Relaxed structures from a DFT study of these cases:
- 1-hexene adsorbed on bare Ru(0001)
- the reaction BuCHCH2 → C6H11* + H* (by C-H scission; BuCHCH2 = 1-hexene) on bare Ru(0001)

They can include metastable forms and reference structures, such as a clean host or a free molecule. Learned potentials proposed many of the starting structures, and made any amorphous part.

A slab (C6H12Ru64), relaxed in r2SCAN+rVV10 with the first 32 atoms held:
82
Lattice="10.788 0 0 -5.394 9.3427 0 0 0 27.5" pbc="T T F"
Ru 0 1.557 6
Ru 2.697 1.557 6
Ru 5.394 1.557 6
Ru 8.091 1.557 6
Ru -1.348 3.893 6
Ru 1.348 3.893 6
Ru 4.045 3.893 6
Ru 6.743 3.893 6
Ru -2.697 6.228 6
Ru 0 6.228 6
Ru 2.697 6.228 6
Ru 5.394 6.228 6
Ru -4.045 8.564 6
Ru -1.348 8.564 6
Ru 1.348 8.564 6
Ru 4.045 8.564 6
Ru 1.348 0.779 8.126
Ru 4.045 0.779 8.126
Ru 6.743 0.779 8.126
Ru 9.44 0.779 8.126
Ru 0 3.114 8.126
Ru 2.697 3.114 8.126
Ru 5.394 3.114 8.126
Ru 8.091 3.114 8.126
Ru -1.348 5.45 8.126
Ru 1.348 5.45 8.126
Ru 4.045 5.45 8.126
Ru 6.743 5.45 8.126
Ru -2.697 7.786 8.126
Ru 0 7.786 8.126
Ru 2.697 7.786 8.126
Ru 5.394 7.786 8.126
Ru -1.351 3.893 10.248
Ru 1.344 3.89 10.25
Ru 5.4 6.236 10.207
Ru -0.003 1.56 10.252
Ru 2.689 1.558 10.264
Ru 5.391 1.556 10.254
Ru 8.088 1.558 10.254
Ru 4.035 3.905 10.258
Ru 6.741 3.897 10.256
Ru -2.69 6.224 10.255
Ru -0.01 6.227 10.261
Ru 2.7 6.223 10.257
Ru -4.051 8.572 10.257
Ru -1.349 8.567 10.256
Ru 1.345 8.564 10.252
Ru 4.046 8.562 10.262
Ru 1.341 0.772 12.301
Ru 4.037 0.783 12.302
Ru 6.746 0.781 12.305
Ru 9.426 0.783 12.298
Ru -0.02 3.105 12.31
Ru 2.691 3.09 12.304
Ru 5.388 3.068 12.29
Ru 8.084 3.108 12.298
Ru 6.759 5.442 12.327
Ru -1.368 5.455 12.298
Ru 1.328 5.46 12.306
Ru -2.666 7.805 12.295
Ru -0.012 7.789 12.298
Ru 2.661 7.815 12.295
Ru 5.385 7.81 12.331
Ru 4.029 5.44 12.391
C 5.328 6.152 14.003
H 6.34 5.678 14.241
H 5.36 7.237 14.314
H 1.278 5.514 14.402
C 4.2 5.396 14.527
H -0.083 3.416 14.776
H 2.442 3.357 14.824
H 4.467 4.395 14.864
H 3 7.097 15.044
C 1.802 5.338 15.378
C 3.144 6.057 15.371
C 1.863 3.842 15.63
C 0.487 3.204 15.696
H 0.546 2.119 15.796
H 1.133 5.819 16.1
H 3.513 6.102 16.407
H -0.103 3.603 16.525
H 2.42 3.646 16.555

A slab (C6H12Ru64), relaxed in r2SCAN+rVV10 with the first 32 atoms held:
82
Lattice="10.788 0 0 -5.394 9.3427 0 0 0 27.5" pbc="T T F"
Ru 0 1.557 6
Ru 2.697 1.557 6
Ru 5.394 1.557 6
Ru 8.091 1.557 6
Ru -1.348 3.893 6
Ru 1.348 3.893 6
Ru 4.045 3.893 6
Ru 6.743 3.893 6
Ru -2.697 6.228 6
Ru 0 6.228 6
Ru 2.697 6.228 6
Ru 5.394 6.228 6
Ru -4.045 8.564 6
Ru -1.348 8.564 6
Ru 1.348 8.564 6
Ru 4.045 8.564 6
Ru 1.348 0.779 8.126
Ru 4.045 0.779 8.126
Ru 6.743 0.779 8.126
Ru 9.44 0.779 8.126
Ru 0 3.114 8.126
Ru 2.697 3.114 8.126
Ru 5.394 3.114 8.126
Ru 8.091 3.114 8.126
Ru -1.348 5.45 8.126
Ru 1.348 5.45 8.126
Ru 4.045 5.45 8.126
Ru 6.743 5.45 8.126
Ru -2.697 7.786 8.126
Ru 0 7.786 8.126
Ru 2.697 7.786 8.126
Ru 5.394 7.786 8.126
Ru -0.002 1.558 10.248
Ru -1.346 3.894 10.249
Ru 5.383 6.235 10.208
Ru 2.696 1.557 10.255
Ru 5.391 1.555 10.256
Ru 8.094 1.554 10.261
Ru 1.347 3.891 10.251
Ru 4.045 3.896 10.26
Ru 6.747 3.905 10.255
Ru -2.703 6.219 10.253
Ru 0 6.226 10.262
Ru 2.688 6.226 10.254
Ru -4.052 8.562 10.257
Ru -1.348 8.567 10.254
Ru 1.348 8.568 10.257
Ru 4.046 8.57 10.261
Ru 1.35 0.785 12.301
Ru 4.035 0.776 12.304
Ru 6.741 0.768 12.3
Ru 9.447 0.766 12.304
Ru 0.017 3.114 12.3
Ru 2.686 3.104 12.299
Ru 5.387 3.077 12.297
Ru 8.101 3.103 12.305
Ru 1.344 5.448 12.302
Ru 4.019 5.44 12.325
Ru -1.326 5.465 12.298
Ru -2.662 7.805 12.292
Ru -0.002 7.78 12.302
Ru 2.662 7.805 12.296
Ru 5.399 7.803 12.332
Ru 6.755 5.44 12.395
C 5.462 6.135 14.012
H 4.452 5.669 14.261
H 5.435 7.223 14.31
H 8.193 3.179 14.377
C 6.594 5.379 14.529
H 5.602 3.464 14.614
H 9.234 0.976 15.012
H 6.73 1.282 15.032
H -3.412 5.975 14.999
C 6.364 4.04 15.182
C 7.621 3.203 15.341
C 7.372 1.772 15.781
C 8.659 0.981 15.949
H 8.322 3.705 16.019
H 5.915 4.188 16.177
H 3.066 9.284 16.214
H 9.3 1.419 16.718
H 6.799 1.771 16.715

A slab (C6H12Ru64), relaxed in r2SCAN+rVV10 with the first 32 atoms held:
82
Lattice="10.788 0 0 -5.394 9.3427 0 0 0 27.5" pbc="T T F"
Ru 0 1.557 6
Ru 2.697 1.557 6
Ru 5.394 1.557 6
Ru 8.091 1.557 6
Ru -1.348 3.893 6
Ru 1.348 3.893 6
Ru 4.045 3.893 6
Ru 6.743 3.893 6
Ru -2.697 6.228 6
Ru 0 6.228 6
Ru 2.697 6.228 6
Ru 5.394 6.228 6
Ru -4.045 8.564 6
Ru -1.348 8.564 6
Ru 1.348 8.564 6
Ru 4.045 8.564 6
Ru 1.348 0.779 8.126
Ru 4.045 0.779 8.126
Ru 6.743 0.779 8.126
Ru 9.44 0.779 8.126
Ru 0 3.114 8.126
Ru 2.697 3.114 8.126
Ru 5.394 3.114 8.126
Ru 8.091 3.114 8.126
Ru -1.348 5.45 8.126
Ru 1.348 5.45 8.126
Ru 4.045 5.45 8.126
Ru 6.743 5.45 8.126
Ru -2.697 7.786 8.126
Ru 0 7.786 8.126
Ru 2.697 7.786 8.126
Ru 5.394 7.786 8.126
Ru 8.087 1.563 10.25
Ru -1.346 3.891 10.25
Ru 1.343 3.897 10.226
Ru 4.062 3.896 10.244
Ru 1.347 8.566 10.242
Ru -0.009 1.567 10.254
Ru 2.694 1.556 10.258
Ru 5.389 1.556 10.251
Ru 6.742 3.89 10.259
Ru -2.695 6.231 10.259
Ru 0 6.224 10.252
Ru 2.691 6.229 10.257
Ru 5.389 6.237 10.257
Ru -4.042 8.561 10.262
Ru -1.354 8.568 10.252
Ru 4.044 8.561 10.252
Ru 1.329 0.754 12.328
Ru 4.06 0.763 12.298
Ru 6.708 0.785 12.292
Ru 9.407 0.763 12.308
Ru 2.724 3.142 12.31
Ru 5.41 3.112 12.299
Ru 8.076 3.129 12.297
Ru -1.36 5.456 12.3
Ru 1.338 5.472 12.3
Ru 4.063 5.475 12.296
Ru 6.737 5.45 12.303
Ru -2.687 7.774 12.304
Ru -0.005 7.793 12.299
Ru 2.685 7.761 12.289
Ru 5.391 7.761 12.298
Ru 0.021 3.095 12.432
H 2.477 3.187 14.216
C 1.348 3.376 14.155
H 8.912 0.781 14.275
H 1.202 1.244 14.306
C 0.557 2.176 14.311
H 1.122 4.252 14.766
H 1.702 8.637 15.153
H 4.73 9.237 15.235
C 9.468 0.772 15.254
H -1.166 2.919 15.342
C -0.508 2.044 15.376
C 2.205 8.654 16.126
H 2.865 7.784 16.167
C 8.382 0.604 16.307
H 7.704 1.464 16.257
H -0.016 2.05 16.36
H 1.44 8.538 16.895
H 8.848 0.629 17.298

A slab (C6H12Ru64), relaxed in r2SCAN+rVV10 with the first 32 atoms held:
82
Lattice="10.788 0 0 -5.394 9.3427 0 0 0 27.5" pbc="T T F"
Ru 0 1.557 6
Ru 2.697 1.557 6
Ru 5.394 1.557 6
Ru 8.091 1.557 6
Ru -1.348 3.893 6
Ru 1.348 3.893 6
Ru 4.045 3.893 6
Ru 6.743 3.893 6
Ru -2.697 6.228 6
Ru 0 6.228 6
Ru 2.697 6.228 6
Ru 5.394 6.228 6
Ru -4.045 8.564 6
Ru -1.348 8.564 6
Ru 1.348 8.564 6
Ru 4.045 8.564 6
Ru 1.348 0.779 8.126
Ru 4.045 0.779 8.126
Ru 6.743 0.779 8.126
Ru 9.44 0.779 8.126
Ru 0 3.114 8.126
Ru 2.697 3.114 8.126
Ru 5.394 3.114 8.126
Ru 8.091 3.114 8.126
Ru -1.348 5.45 8.126
Ru 1.348 5.45 8.126
Ru 4.045 5.45 8.126
Ru 6.743 5.45 8.126
Ru -2.697 7.786 8.126
Ru 0 7.786 8.126
Ru 2.697 7.786 8.126
Ru 5.394 7.786 8.126
Ru 8.088 1.564 10.246
Ru -1.348 3.891 10.248
Ru 2.696 6.232 10.249
Ru 1.343 8.567 10.237
Ru 4.043 8.565 10.244
Ru 0.006 1.567 10.255
Ru 2.695 1.557 10.261
Ru 5.388 1.562 10.261
Ru 1.342 3.892 10.264
Ru 4.049 3.894 10.263
Ru 6.74 3.892 10.251
Ru -2.698 6.228 10.252
Ru 0.003 6.237 10.252
Ru 5.385 6.233 10.252
Ru -4.049 8.564 10.254
Ru -1.348 8.564 10.255
Ru 1.357 0.775 12.3
Ru 4.031 0.777 12.303
Ru 6.727 0.794 12.321
Ru 9.444 0.801 12.322
Ru -0.012 3.11 12.298
Ru 2.696 3.101 12.308
Ru 5.4 3.114 12.302
Ru 8.088 3.156 12.301
Ru 1.341 5.449 12.307
Ru 4.052 5.443 12.303
Ru -1.36 5.451 12.296
Ru 6.741 5.452 12.299
Ru -2.696 7.785 12.305
Ru -0.041 7.78 12.297
Ru 5.434 7.776 12.294
Ru 2.703 7.794 12.393
C 2.758 9.241 14.057
H 9.064 0.533 14.282
H 7.235 0.451 14.382
H 1.318 5.378 14.402
C 2.863 7.87 14.53
H 2.439 3.148 14.801
H 3.761 5.312 14.79
H 3.869 7.59 14.841
H 0.796 7.66 15.066
C 1.736 5.745 15.376
C 1.774 7.266 15.378
C 3.068 5.058 15.614
C 2.942 3.548 15.698
H 3.916 3.062 15.766
H 0.993 5.397 16.103
H 1.93 7.6 16.415
H 3.534 5.456 16.524
H 2.336 3.245 16.555

A slab (C6H12Ru64), relaxed in r2SCAN+rVV10 with the first 32 atoms held:
82
Lattice="10.788 0 0 -5.394 9.3427 0 0 0 27.5" pbc="T T F"
Ru 0 1.557 6
Ru 2.697 1.557 6
Ru 5.394 1.557 6
Ru 8.091 1.557 6
Ru -1.348 3.893 6
Ru 1.348 3.893 6
Ru 4.045 3.893 6
Ru 6.743 3.893 6
Ru -2.697 6.228 6
Ru 0 6.228 6
Ru 2.697 6.228 6
Ru 5.394 6.228 6
Ru -4.045 8.564 6
Ru -1.348 8.564 6
Ru 1.348 8.564 6
Ru 4.045 8.564 6
Ru 1.348 0.779 8.126
Ru 4.045 0.779 8.126
Ru 6.743 0.779 8.126
Ru 9.44 0.779 8.126
Ru 0 3.114 8.126
Ru 2.697 3.114 8.126
Ru 5.394 3.114 8.126
Ru 8.091 3.114 8.126
Ru -1.348 5.45 8.126
Ru 1.348 5.45 8.126
Ru 4.045 5.45 8.126
Ru 6.743 5.45 8.126
Ru -2.697 7.786 8.126
Ru 0 7.786 8.126
Ru 2.697 7.786 8.126
Ru 5.394 7.786 8.126
Ru 2.702 1.562 10.208
Ru 2.692 6.229 10.25
Ru 1.345 8.565 10.249
Ru 4.043 8.565 10.249
Ru 0.003 1.548 10.254
Ru 5.395 1.554 10.256
Ru 8.085 1.555 10.261
Ru -1.354 3.896 10.258
Ru 1.349 3.895 10.264
Ru 4.044 3.903 10.252
Ru 6.742 3.893 10.256
Ru -2.699 6.226 10.256
Ru -0.003 6.229 10.257
Ru 5.385 6.229 10.262
Ru -4.054 8.572 10.253
Ru -1.349 8.571 10.259
Ru 4.053 0.767 12.331
Ru 6.734 0.78 12.303
Ru 9.409 0.773 12.297
Ru -0.041 3.135 12.3
Ru 2.701 3.142 12.322
Ru 5.423 3.134 12.295
Ru 8.079 3.112 12.3
Ru -1.351 5.461 12.305
Ru 1.338 5.466 12.304
Ru 4.038 5.452 12.302
Ru 6.732 5.455 12.303
Ru -2.703 7.745 12.292
Ru -0.004 7.78 12.301
Ru 2.688 7.787 12.304
Ru 5.383 7.772 12.3
Ru 1.323 0.771 12.392
C 2.59 1.552 13.99
H 2.704 2.665 14.225
H 3.547 1.026 14.29
C 1.371 0.97 14.53
H 0.225 2.796 14.605
H -3.903 9.341 15.008
H -0.652 1.352 15.089
C 0.325 1.844 15.169
H 1.599 4.46 15.236
C 1.678 4.465 16.328
H 2.716 2.58 16.525
C 0.595 2.172 16.647
H 2.543 5.08 16.58
H 0.785 4.965 16.711
C 1.809 3.061 16.907
H -0.298 2.659 17.051
H 0.707 1.226 17.189
H 1.95 3.133 17.989

A slab (C6H12Ru64), relaxed in r2SCAN+rVV10 with the first 32 atoms held:
82
Lattice="10.788 0 0 -5.394 9.3427 0 0 0 27.5" pbc="T T F"
Ru 0 1.557 6
Ru 2.697 1.557 6
Ru 5.394 1.557 6
Ru 8.091 1.557 6
Ru -1.348 3.893 6
Ru 1.348 3.893 6
Ru 4.045 3.893 6
Ru 6.743 3.893 6
Ru -2.697 6.228 6
Ru 0 6.228 6
Ru 2.697 6.228 6
Ru 5.394 6.228 6
Ru -4.045 8.564 6
Ru -1.348 8.564 6
Ru 1.348 8.564 6
Ru 4.045 8.564 6
Ru 1.348 0.779 8.126
Ru 4.045 0.779 8.126
Ru 6.743 0.779 8.126
Ru 9.44 0.779 8.126
Ru 0 3.114 8.126
Ru 2.697 3.114 8.126
Ru 5.394 3.114 8.126
Ru 8.091 3.114 8.126
Ru -1.348 5.45 8.126
Ru 1.348 5.45 8.126
Ru 4.045 5.45 8.126
Ru 6.743 5.45 8.126
Ru -2.697 7.786 8.126
Ru 0 7.786 8.126
Ru 2.697 7.786 8.126
Ru 5.394 7.786 8.126
Ru -0.001 6.231 10.241
Ru 2.693 6.23 10.25
Ru 5.385 6.226 10.25
Ru -4.049 8.561 10.209
Ru 0.009 1.557 10.266
Ru 2.681 1.557 10.256
Ru 5.392 1.559 10.254
Ru 8.089 1.558 10.253
Ru -1.351 3.901 10.26
Ru 1.35 3.895 10.253
Ru 4.04 3.898 10.262
Ru 6.742 3.891 10.256
Ru -2.691 6.225 10.254
Ru -1.352 8.565 10.255
Ru 1.346 8.568 10.254
Ru 4.048 8.566 10.264
Ru 4.077 0.807 12.293
Ru 6.738 0.776 12.305
Ru 9.394 0.787 12.3
Ru -0.01 3.139 12.326
Ru 2.721 3.13 12.3
Ru 5.383 3.117 12.301
Ru 8.068 3.124 12.293
Ru 6.743 5.408 12.291
Ru -1.367 5.478 12.292
Ru 1.362 5.477 12.294
Ru 4.036 5.452 12.3
Ru -2.672 7.779 12.328
Ru 0.005 7.789 12.298
Ru 2.684 7.793 12.298
Ru 5.368 7.772 12.327
Ru 1.335 0.799 12.422
C -4.018 8.593 13.952
H 5.869 7.944 14.233
H -3.071 7.996 14.216
H 0.41 3.378 14.276
C 1.324 0.567 14.571
H -1.324 3.101 14.744
H 9.984 0.689 14.928
H 2.274 0.914 14.978
H -0.722 5.489 15.019
C -0.33 3.358 15.13
C 0.143 0.871 15.464
C -0.346 4.749 15.734
H 0.656 5.061 16.036
C 0.133 2.266 16.077
H 0.163 0.137 16.282
H 1.133 2.506 16.458
H -0.995 4.773 16.613
H -0.537 2.268 16.943

A slab (C6H12Ru64), relaxed in r2SCAN+rVV10 with the first 32 atoms held:
82
Lattice="10.788 0 0 -5.394 9.3427 0 0 0 27.5" pbc="T T F"
Ru 0 1.557 6
Ru 2.697 1.557 6
Ru 5.394 1.557 6
Ru 8.091 1.557 6
Ru -1.348 3.893 6
Ru 1.348 3.893 6
Ru 4.045 3.893 6
Ru 6.743 3.893 6
Ru -2.697 6.228 6
Ru 0 6.228 6
Ru 2.697 6.228 6
Ru 5.394 6.228 6
Ru -4.045 8.564 6
Ru -1.348 8.564 6
Ru 1.348 8.564 6
Ru 4.045 8.564 6
Ru 1.348 0.779 8.126
Ru 4.045 0.779 8.126
Ru 6.743 0.779 8.126
Ru 9.44 0.779 8.126
Ru 0 3.114 8.126
Ru 2.697 3.114 8.126
Ru 5.394 3.114 8.126
Ru 8.091 3.114 8.126
Ru -1.348 5.45 8.126
Ru 1.348 5.45 8.126
Ru 4.045 5.45 8.126
Ru 6.743 5.45 8.126
Ru -2.697 7.786 8.126
Ru 0 7.786 8.126
Ru 2.697 7.786 8.126
Ru 5.394 7.786 8.126
Ru -0.005 1.555 10.248
Ru -2.697 6.226 10.247
Ru 2.692 6.225 10.247
Ru 5.384 6.226 10.207
Ru 5.39 1.549 10.254
Ru 2.695 1.554 10.252
Ru 8.093 1.555 10.261
Ru -1.35 3.897 10.251
Ru 1.349 3.893 10.256
Ru 4.038 3.904 10.264
Ru 6.746 3.901 10.253
Ru -0.004 6.228 10.255
Ru -4.055 8.566 10.265
Ru -1.347 8.57 10.257
Ru 1.341 8.575 10.256
Ru 4.044 8.569 10.261
Ru 1.344 0.788 12.302
Ru 4.032 0.775 12.301
Ru 6.74 0.771 12.298
Ru 9.441 0.774 12.306
Ru 0 3.11 12.298
Ru 2.685 3.098 12.318
Ru 5.397 3.081 12.298
Ru 8.106 3.104 12.304
Ru -1.334 5.461 12.297
Ru 1.333 5.462 12.322
Ru -2.661 7.808 12.294
Ru -0.003 7.78 12.299
Ru 2.655 7.819 12.294
Ru 5.397 7.804 12.345
Ru 4.006 5.439 12.405
Ru 6.778 5.436 12.354
H 2.719 4.669 13.439
C 5.354 6.124 13.763
H 5.326 7.254 14.123
H 8.02 3.253 14.433
H 5.4 3.416 14.407
C 6.326 5.386 14.511
H 6.587 1.271 14.91
H 9.091 1.073 15.102
C 6.088 4.006 15.065
H 7.024 5.974 15.11
C 7.361 3.222 15.337
C 7.14 1.772 15.724
C 8.442 1.032 15.986
H 5.51 4.083 15.999
H 7.96 3.74 16.096
H 2.872 9.322 16.214
H 6.486 1.721 16.602
H 8.993 1.478 16.818
